Relaxed structures from a DFT study of these cases:
- the reaction N-H* + IMe → N* and (IMe·H)* (IMe = 1,3-dimethylimidazol-2-ylidene) on amorphous Si3N4 with 4.3 NH2 and 4.3 NH per nm²
- 1,3-dimethylimidazol-2-ylidene adsorbed on amorphous Si3N4 with 4.3 NH2 and 4.3 NH per nm²

They can include metastable forms and reference structures, such as a clean host or a free molecule. Learned potentials proposed many of the starting structures, and made any amorphous part.

A slab (C5H36N48Si31), relaxed in r2SCAN+rVV10 with the first 39 atoms held:
120
Lattice="10.7284 0 0 0.5929 10.8538 0 0 0 30" pbc="T T F"
H 2.188 4.547 6
H 5.754 2.33 6.18
H 10.494 4.26 6.169
H 3.997 7.335 6.398
H 6.981 8.052 6.418
H 3.483 2.948 6.589
H 6.258 10.457 6.727
H 5.228 4.858 6.786
Si 1.007 4.578 6.898
H 1.956 8.568 7.009
H 10.335 1.802 7.178
N 3.734 6.919 7.282
Si 5.192 1.868 7.478
N 3.711 2.662 7.536
N 8.811 6.255 7.483
H 2.967 10.382 7.474
N 5.474 0.144 7.553
H 8.732 0.884 7.606
H 11.187 8.916 7.608
N 0.959 6.191 7.706
Si 7.428 7.49 7.714
N 8.138 0.096 7.828
Si 4.791 5.75 7.882
Si 2.231 7.385 7.867
N 10.335 8.554 8.019
N 1.193 3.546 8.276
Si 10.277 6.88 8.401
N 3.258 10.443 8.433
Si 10.619 2.415 8.501
N 6.178 6.616 8.522
Si 6.696 0.455 8.708
N 6.376 2.136 8.84
Si 2.89 3.427 8.774
Si 9.291 9.658 8.783
Si 8.696 4.95 8.914
N 7.897 8.588 8.904
N 9.094 3.269 8.985
N 3.942 4.813 9.137
N 2.371 7.853 9.543
Si 2.267 0.786 9.622
N 0.546 1.143 9.556
Si 3.497 9.258 9.631
Si 7.494 3.031 9.833
N 9.8 5.964 9.789
N 7.278 4.743 9.904
N 3.077 2.257 9.997
N 4.987 8.622 10.003
Si 6.64 8.912 10.045
Si 6.415 6.207 10.22
N 7.103 10.53 10.343
N 9.644 10.547 10.301
Si 3.935 5.101 10.825
N 3.424 10.552 10.819
Si 10.526 0.276 10.879
Si 1.974 7.06 11.098
N 7.059 7.578 11.086
N 2.305 5.334 11.287
N 5.008 6.301 11.256
N 7.789 2.45 11.452
Si 10.03 5.754 11.452
Si 8.431 10.345 11.497
Si 3.671 2.427 11.613
N 4.643 3.781 11.585
N 0.958 9.691 11.592
Si 4.723 7.989 11.667
N 10.508 4.106 11.8
N 0.391 7.048 11.758
N 3.024 7.977 12.15
N 4.751 1.249 12.238
N 10.491 1.359 12.261
Si 9.429 2.765 12.254
N 8.972 8.866 12.322
Si 4.442 10.63 12.276
H 5.146 3.989 12.441
Si 1.442 4.245 12.363
Si 10.639 8.578 12.398
Si 6.453 1.751 12.526
Si 7.915 7.524 12.543
N 2.239 2.704 12.587
N 8.778 6.063 12.58
N 5.265 9.232 12.703
Si 2.15 9.371 12.79
N 7.412 0.39 12.906
Si 1.282 1.394 13.199
H 8.468 5.292 13.16
N 2.945 10.828 13.314
H 7.731 10.602 13.641
N 6.185 2.859 13.815
N 8.992 3.169 13.897
N 0.871 8.801 13.865
N 1.448 4.931 13.974
H 3.783 5.166 13.997
N 7.028 7.563 14.027
H 6.449 8.404 14.044
H 0.853 5.748 14.061
H 5.345 6.082 14.126
H 6.933 3.405 14.216
H 8.604 2.365 14.381
H 5.394 2.699 14.416
H 9.829 3.434 14.405
H 1.023 8.006 14.474
H 4.467 8.466 14.503
H 1.155 4.235 14.654
C 4.523 5.608 14.661
N 0.791 1.834 14.822
H 7.62 7.493 14.846
H 10.733 1.285 15.15
H 4.92 4.852 15.336
C 3.917 7.939 15.3
H 1.546 1.728 15.488
N 3.848 6.617 15.467
H 3.232 10.438 15.47
N 3.12 8.507 16.215
C 2.914 9.935 16.386
C 2.975 6.336 16.487
H 1.847 10.115 16.511
H 2.745 5.323 16.763
C 2.521 7.523 16.966
H 3.467 10.287 17.258
H 1.826 7.756 17.752
